Relaxed structures from a DFT study of interstitial H at the P core of the 90° Shockley partial in InP (F-43m)

They can include metastable forms and reference structures, such as a clean host or a free molecule. Learned potentials proposed many of the starting structures, and made any amorphous part.

The defect in the dipole's cell (HIn288P288, charge -3), relaxed in r2SCAN:
577
Lattice="20.4103 -20.5032 0.021 22.9027 20.5032 -0.0398 0 0 16.707" pbc="T T T"
P 21.222 -17.527 0.017
In 23.612 -16.662 0.017
P 16.259 -14.129 0.016
In 18.673 -13.266 0.014
P 11.415 -10.712 0.021
P 18.666 -10.699 0.008
P 21.13 -7.279 0.003
In 8.96 -6.379 0.017
In 30.694 -6.445 0.002
P 23.671 -3.852 -0.004
P 30.758 -3.913 -0.002
P 37.688 -3.902 0.042
P 8.864 -3.821 0.019
In 3.98 -2.981 0.011
In 18.928 -3.001 -0.005
P 39.708 -0.453 -0.007
In 37.203 0.279 0.025
In 1.146 0.422 0.014
In 8.198 0.405 0.036
P 36.835 2.873 0
P 22.062 2.982 -0.014
P 29.306 2.976 -0.006
In 39.231 3.799 -0.017
In 17.378 3.897 -0.01
In 24.484 3.854 -0.012
P 31.859 6.348 0.022
P 17.445 6.437 -0.006
P 24.599 6.414 -0.012
In 34.303 7.187 -0.007
In 19.835 7.284 -0.016
In 27.021 7.265 -0.005
P 19.846 9.832 -0.013
P 27.055 9.828 -0.011
In 15.048 10.643 0.013
In 22.241 10.693 -0.018
In 29.478 10.676 0
P 22.193 13.245 -0.021
P 29.448 13.242 -0.016
In 17.383 14.072 0.002
In 24.593 14.104 -0.024
P 24.477 16.657 -0.033
In 19.628 17.511 -0.009
In 33.126 -2.991 0.097
P 3.571 -0.442 0.075
In 31.809 3.757 0.066
P 15.011 13.178 0.052
In 14.54 0.592 0.196
P 33.677 -0.551 0.267
In 12.056 0.596 1.466
P 12.758 -3.733 1.931
In 12.676 -6.315 2.031
P 29.94 -0.48 2.021
In 40.902 0.425 2.047
P 11.423 3.04 2.015
In 6.759 3.901 2.035
In 13.786 3.944 2.043
In 9.072 7.295 2.026
P 17.616 -17.524 2.099
In 20.017 -16.663 2.103
P 19.911 -14.104 2.097
P 27.09 -14.055 2.067
In 15.012 -13.302 2.107
In 22.313 -13.249 2.094
P 15.033 -10.711 2.097
P 22.286 -10.69 2.089
P 29.461 -10.669 2.069
In 31.875 -9.872 2.074
In 10.221 -9.789 2.111
In 17.456 -9.844 2.098
In 24.685 -9.822 2.087
P 17.514 -7.274 2.102
P 24.72 -7.27 2.083
P 31.869 -7.343 2.071
P 10.238 -7.195 2.103
In 19.94 -6.418 2.094
In 27.123 -6.416 2.077
P 20.088 -3.857 2.101
P 27.217 -3.867 2.07
P 5.24 -3.817 2.111
In 22.513 -2.978 2.087
In 29.617 -3.014 2.062
In 7.661 -2.918 2.145
In 15.282 -2.941 2.059
In 36.547 -2.919 2.128
P 15.898 -0.453 2.114
P 36.049 -0.456 2.146
P 22.862 -0.432 2.093
In 4.809 0.432 2.141
In 18.269 0.414 2.103
In 25.281 0.456 2.071
P 4.399 2.978 2.079
P 18.503 2.97 2.077
P 25.673 2.998 2.083
In 35.545 3.631 2.096
In 20.895 3.849 2.08
In 28.134 3.841 2.094
P 35.504 6.266 2.078
P 21.005 6.406 2.075
P 28.228 6.409 2.088
P 13.841 6.476 2.073
In 30.677 7.225 2.12
In 16.248 7.265 2.08
In 23.406 7.278 2.076
P 16.253 9.804 2.09
P 23.441 9.836 2.073
P 30.706 9.814 2.089
In 18.642 10.667 2.078
In 25.85 10.701 2.075
P 18.599 13.209 2.077
P 25.821 13.261 2.069
In 20.979 14.089 2.069
In 28.236 14.126 2.074
P 20.868 16.635 2.059
In 23.244 17.508 2.056
P 22.906 20.055 2.056
In 34.237 -6.43 2.157
P 34.194 -3.902 2.236
P 33.024 2.827 2.16
P 7.262 -0.377 2.258
In 32.412 0.269 2.295
P 12.318 -0.426 3.854
In 37.422 0.393 4.023
P 30.661 -4.056 4.126
In 11.65 -2.893 4.09
In 28.831 0.417 4.079
P 14.918 2.968 4.117
P 7.878 3.109 4.147
In 10.268 3.946 4.115
P 10.262 6.488 4.117
P 24.464 16.649 4.15
P 21.231 -17.52 4.193
In 23.627 -16.662 4.191
P 16.293 -14.099 4.189
P 23.512 -14.106 4.183
In 18.704 -13.248 4.186
In 25.905 -13.247 4.172
P 11.421 -10.7 4.195
P 18.684 -10.687 4.182
P 25.862 -10.695 4.172
In 28.261 -9.86 4.161
In 13.833 -9.789 4.174
In 21.096 -9.832 4.179
P 21.145 -7.274 4.177
P 28.261 -7.323 4.164
P 13.862 -7.199 4.154
In 30.676 -6.569 4.158
In 16.311 -6.38 4.186
In 23.552 -6.402 4.171
In 9.04 -6.248 4.193
P 37.743 -3.9 4.17
P 16.427 -3.815 4.194
P 23.688 -3.848 4.17
P 9.078 -3.639 4.203
In 3.958 -2.988 4.19
In 18.893 -2.978 4.184
In 26.098 -2.98 4.159
P 3.573 -0.444 4.186
P 19.319 -0.443 4.247
P 26.423 -0.434 4.161
P 39.846 -0.442 4.177
In 1.165 0.432 4.171
In 14.713 0.394 4.192
In 21.736 0.438 4.205
P 29.346 2.948 4.18
P 36.903 2.944 4.175
P 22.067 2.987 4.171
In 17.308 3.821 4.155
In 39.299 3.839 4.151
In 24.484 3.868 4.166
P 31.882 6.312 4.212
P 17.412 6.377 4.163
P 24.606 6.429 4.165
In 19.805 7.248 4.162
In 34.311 7.205 4.155
In 12.66 7.301 4.161
In 27.027 7.294 4.165
P 12.65 9.836 4.161
P 19.835 9.8 4.161
P 27.079 9.863 4.162
In 15.057 10.646 4.173
In 22.228 10.678 4.161
In 29.506 10.734 4.163
P 15.036 13.179 4.188
P 22.188 13.231 4.157
P 29.516 13.316 4.156
In 17.411 14.068 4.165
In 24.585 14.096 4.156
In 19.684 17.512 4.154
In 32.972 -3.097 4.331
In 31.876 3.702 4.253
In 8.374 0.593 4.386
P 32.292 -0.617 4.939
In 10.854 0.591 5.656
P 30.26 -0.617 5.936
P 36.314 -0.474 6.12
In 29.635 -3.102 6.205
In 36.56 -3.023 6.235
P 11.433 3.041 6.178
In 13.822 3.863 6.221
In 28.128 3.86 6.229
P 13.836 6.418 6.233
In 16.234 7.244 6.247
In 9.072 7.289 6.219
In 23.397 7.273 6.249
In 18.643 10.652 6.248
In 25.845 10.69 6.248
P 18.611 13.196 6.243
P 25.812 13.248 6.244
In 20.99 14.087 6.249
In 28.225 14.107 6.239
P 20.884 16.637 6.243
In 23.261 17.518 6.247
P 17.629 -17.513 6.292
In 20.033 -16.657 6.289
P 19.916 -14.097 6.28
P 27.088 -14.059 6.276
In 15.074 -13.237 6.274
In 22.32 -13.246 6.275
P 15.057 -10.664 6.262
P 22.29 -10.686 6.27
P 29.46 -10.669 6.255
In 31.867 -9.855 6.275
In 10.223 -9.783 6.279
In 17.481 -9.823 6.269
In 24.689 -9.819 6.258
P 17.534 -7.262 6.26
P 24.725 -7.266 6.26
P 31.863 -7.32 6.275
P 10.237 -7.191 6.281
In 34.264 -6.506 6.298
In 19.959 -6.41 6.264
In 27.132 -6.429 6.255
In 12.675 -6.313 6.267
P 34.23 -3.972 6.347
P 20.107 -3.854 6.259
P 27.226 -3.878 6.25
P 5.22 -3.844 6.27
P 12.744 -3.727 6.272
In 22.533 -2.979 6.262
In 7.629 -2.925 6.27
In 15.247 -2.922 6.305
P 7.013 -0.435 6.319
P 22.925 -0.437 6.271
In 4.647 0.427 6.309
In 18.096 0.427 6.321
In 40.962 0.447 6.256
In 25.331 0.462 6.258
P 33.251 2.91 6.349
P 4.386 2.986 6.269
P 18.472 2.97 6.254
P 25.679 3.009 6.252
In 20.875 3.841 6.251
In 35.677 3.824 6.261
In 6.757 3.893 6.263
P 20.994 6.4 6.253
P 28.228 6.424 6.251
P 35.562 6.394 6.255
In 30.67 7.258 6.26
P 16.252 9.787 6.25
P 23.435 9.83 6.25
P 30.702 9.837 6.253
P 22.97 20.073 6.258
P 15.64 -0.383 6.422
In 33.969 0.412 6.578
P 10.584 -0.441 8.029
In 29.121 0.439 8.169
In 37.389 0.372 8.234
P 25.882 -10.643 8.35
In 28.287 -9.803 8.34
P 28.319 -7.252 8.347
P 13.899 -7.24 8.332
P 16.487 -3.85 8.349
P 30.804 -3.856 8.34
P 37.731 -3.931 8.319
P 23.713 -3.835 8.348
In 26.131 -2.956 8.336
In 11.278 -2.91 8.264
P 19.354 -0.457 8.349
P 39.8 -0.455 8.329
P 26.626 -0.423 8.256
In 21.758 0.439 8.343
P 7.935 2.983 8.329
P 22.059 2.989 8.341
P 29.394 2.987 8.284
P 14.998 3.104 8.333
In 39.298 3.838 8.346
In 10.293 3.9 8.278
In 17.372 3.902 8.345
In 24.478 3.866 8.333
P 10.256 6.447 8.301
P 17.44 6.442 8.342
P 24.594 6.423 8.34
P 31.883 6.373 8.345
In 34.318 7.232 8.347
In 12.657 7.263 8.321
In 19.831 7.285 8.342
In 27.016 7.272 8.339
P 12.649 9.803 8.333
P 19.846 9.832 8.344
P 27.053 9.834 8.34
In 15.059 10.607 8.341
In 22.241 10.692 8.341
In 29.475 10.686 8.343
P 22.199 13.244 8.341
P 29.447 13.25 8.335
In 17.414 14.033 8.327
In 24.6 14.104 8.338
P 24.487 16.657 8.336
In 19.671 17.492 8.325
P 21.232 -17.518 8.385
In 23.623 -16.653 8.378
P 16.285 -14.098 8.372
P 23.52 -14.092 8.366
In 18.7 -13.245 8.37
In 25.901 -13.192 8.35
P 11.422 -10.679 8.377
P 18.682 -10.68 8.363
In 13.846 -9.814 8.358
In 21.096 -9.825 8.359
P 21.149 -7.263 8.357
In 8.96 -6.375 8.373
In 16.339 -6.405 8.354
In 23.561 -6.394 8.351
In 30.727 -6.416 8.359
P 8.863 -3.818 8.375
In 3.99 -2.981 8.375
In 18.933 -2.993 8.355
P 3.598 -0.44 8.449
In 1.186 0.435 8.411
In 8.197 0.407 8.393
P 36.895 2.921 8.351
In 31.89 3.791 8.361
P 15.039 13.139 8.354
In 33.231 -3.108 8.508
In 14.534 0.593 8.554
P 34.015 -0.651 8.987
In 12.052 0.596 9.823
P 35.974 -0.614 10.108
P 12.758 -3.729 10.286
P 27.088 -14.052 10.424
P 22.294 -10.682 10.446
P 29.451 -10.669 10.428
In 31.858 -9.872 10.438
In 24.694 -9.81 10.443
P 24.738 -7.255 10.438
P 31.846 -7.337 10.447
In 19.951 -6.411 10.447
In 27.142 -6.395 10.432
In 12.678 -6.311 10.389
P 27.264 -3.839 10.427
In 36.552 -3.111 10.412
In 22.539 -2.969 10.434
In 29.676 -2.999 10.434
In 15.282 -2.938 10.415
P 22.949 -0.428 10.416
P 30.016 -0.447 10.359
In 25.405 0.442 10.361
In 40.882 0.441 10.436
P 4.402 2.979 10.441
P 11.421 3.039 10.37
P 18.501 2.979 10.431
P 25.695 2.994 10.403
In 35.544 3.667 10.428
In 28.151 3.825 10.393
In 6.761 3.904 10.393
In 13.784 3.942 10.398
In 20.893 3.856 10.435
P 35.508 6.287 10.427
P 21.002 6.413 10.433
P 28.237 6.398 10.413
P 13.842 6.474 10.427
In 30.672 7.249 10.438
In 9.069 7.294 10.384
In 16.249 7.261 10.434
In 23.405 7.28 10.433
P 16.252 9.799 10.44
P 23.44 9.838 10.433
P 30.704 9.831 10.429
In 18.64 10.666 10.434
In 25.851 10.698 10.432
P 18.594 13.211 10.434
P 25.822 13.258 10.431
In 20.978 14.085 10.428
In 28.237 14.123 10.433
P 20.862 16.635 10.422
In 23.241 17.509 10.417
P 22.884 20.057 10.424
P 17.623 -17.514 10.475
In 20.029 -16.654 10.472
P 19.913 -14.097 10.46
In 15.021 -13.292 10.461
In 22.318 -13.241 10.453
P 15.038 -10.703 10.453
In 10.222 -9.78 10.471
In 17.462 -9.838 10.453
P 17.523 -7.268 10.456
P 10.239 -7.188 10.459
In 34.268 -6.614 10.491
P 5.243 -3.82 10.474
P 20.109 -3.85 10.451
In 7.662 -2.919 10.505
P 15.898 -0.449 10.469
In 4.82 0.435 10.515
In 18.267 0.422 10.459
P 33.006 2.933 10.504
P 34.247 -4.108 10.569
P 7.27 -0.378 10.619
In 32.394 0.437 10.581
P 12.319 -0.426 12.21
In 11.651 -2.893 12.446
P 16.258 -14.137 12.548
P 23.513 -14.101 12.54
In 18.675 -13.27 12.546
In 25.906 -13.235 12.529
P 18.673 -10.705 12.537
P 25.87 -10.681 12.529
In 13.832 -9.794 12.534
In 21.087 -9.84 12.534
In 28.267 -9.832 12.521
P 21.147 -7.28 12.529
P 28.275 -7.289 12.525
P 13.864 -7.203 12.509
In 30.679 -6.482 12.539
In 16.312 -6.382 12.54
In 23.555 -6.399 12.525
P 30.699 -3.946 12.543
P 37.702 -3.898 12.543
P 16.432 -3.816 12.544
P 23.706 -3.844 12.518
In 3.95 -2.991 12.549
In 18.899 -2.976 12.529
In 26.12 -2.969 12.52
P 39.636 -0.458 12.451
P 3.557 -0.447 12.544
P 26.481 -0.426 12.49
H 34.51 -0.448 12.538
In 1.144 0.428 12.54
In 14.713 0.395 12.546
In 21.771 0.432 12.521
In 28.906 0.449 12.494
P 36.821 2.89 12.517
P 14.92 2.969 12.471
P 22.08 2.983 12.512
P 29.314 2.988 12.512
P 7.88 3.106 12.502
In 17.309 3.828 12.512
In 39.244 3.795 12.516
In 10.268 3.943 12.47
In 24.503 3.853 12.502
P 17.409 6.386 12.524
P 24.616 6.417 12.51
P 31.858 6.381 12.543
P 10.26 6.484 12.471
In 34.309 7.196 12.526
In 12.657 7.295 12.515
In 19.803 7.256 12.521
In 27.039 7.275 12.507
P 12.647 9.828 12.513
P 19.827 9.81 12.524
P 27.084 9.846 12.511
In 15.064 10.608 12.542
In 22.224 10.679 12.52
In 29.507 10.725 12.519
P 22.179 13.234 12.52
P 29.518 13.308 12.512
In 17.394 14.064 12.522
In 24.579 14.094 12.515
P 24.453 16.647 12.512
In 19.643 17.504 12.502
P 21.234 -17.521 12.556
In 23.629 -16.658 12.55
P 11.423 -10.707 12.55
In 9.04 -6.25 12.552
P 9.079 -3.642 12.56
In 33.105 -3.216 12.644
P 19.343 -0.442 12.584
In 37.145 0.329 12.62
In 31.793 3.806 12.6
P 15.039 13.132 12.574
P 33.131 -0.677 12.698
In 8.38 0.592 12.746
In 10.859 0.591 14.014
P 11.437 3.041 14.533
P 17.591 -17.54 14.64
In 20 -16.678 14.638
P 19.898 -14.115 14.634
P 27.086 -14.062 14.629
In 15.006 -13.307 14.635
In 22.304 -13.255 14.628
P 15.031 -10.717 14.615
P 22.283 -10.693 14.623
P 29.454 -10.674 14.607
In 17.455 -9.854 14.622
In 31.858 -9.858 14.621
In 10.223 -9.793 14.638
In 24.682 -9.816 14.612
P 17.522 -7.286 14.612
P 24.723 -7.262 14.616
P 31.849 -7.328 14.626
P 10.238 -7.198 14.635
In 19.946 -6.424 14.614
In 27.128 -6.401 14.615
In 12.675 -6.317 14.621
P 5.219 -3.851 14.622
P 20.099 -3.867 14.605
P 27.239 -3.849 14.616
P 12.747 -3.73 14.626
In 22.525 -2.988 14.603
In 29.641 -2.977 14.639
In 36.558 -2.976 14.65
In 7.626 -2.928 14.624
P 22.916 -0.447 14.603
P 30.005 -0.445 14.593
In 40.806 0.4 14.584
In 25.323 0.453 14.58
P 4.389 2.983 14.622
P 18.48 2.969 14.603
P 25.673 2.999 14.602
In 35.508 3.632 14.64
In 20.888 3.835 14.597
In 6.759 3.892 14.616
In 13.826 3.863 14.575
In 28.119 3.854 14.61
P 35.499 6.265 14.608
P 13.839 6.417 14.586
P 21.001 6.396 14.603
P 28.225 6.419 14.608
In 16.235 7.249 14.615
In 9.069 7.286 14.571
In 23.407 7.262 14.599
In 30.665 7.255 14.637
P 16.248 9.791 14.635
P 23.438 9.822 14.601
P 30.701 9.834 14.614
In 18.633 10.672 14.611
In 25.849 10.679 14.599
P 18.584 13.219 14.617
P 25.812 13.238 14.596
In 20.966 14.099 14.605
In 28.225 14.099 14.594
P 20.842 16.65 14.601
In 23.224 17.521 14.596
P 22.865 20.07 14.581
In 34.251 -6.52 14.676
P 34.24 -4.015 14.739
In 15.25 -2.924 14.655
P 35.996 -0.528 14.666
P 7.012 -0.438 14.671
In 4.646 0.424 14.659
In 18.111 0.424 14.66
P 32.991 2.873 14.67
P 15.65 -0.384 14.771
In 32.497 0.315 14.949
P 10.585 -0.443 16.383
In 11.279 -2.913 16.616
In 10.295 3.901 16.631
P 23.511 -14.102 16.714
In 25.892 -13.203 16.701
P 25.87 -10.657 16.702
In 13.835 -9.834 16.708
In 21.08 -9.84 16.71
In 28.274 -9.82 16.693
P 13.894 -7.256 16.683
P 28.292 -7.277 16.699
In 16.332 -6.416 16.704
In 23.54 -6.408 16.704
P 16.483 -3.86 16.699
In 26.08 -2.972 16.693
P 19.349 -0.466 16.694
P 26.419 -0.427 16.689
In 21.753 0.433 16.681
In 28.842 0.439 16.651
P 7.938 2.982 16.68
P 15.002 3.103 16.687
P 10.258 6.447 16.651
In 12.659 7.262 16.671
P 12.652 9.8 16.675
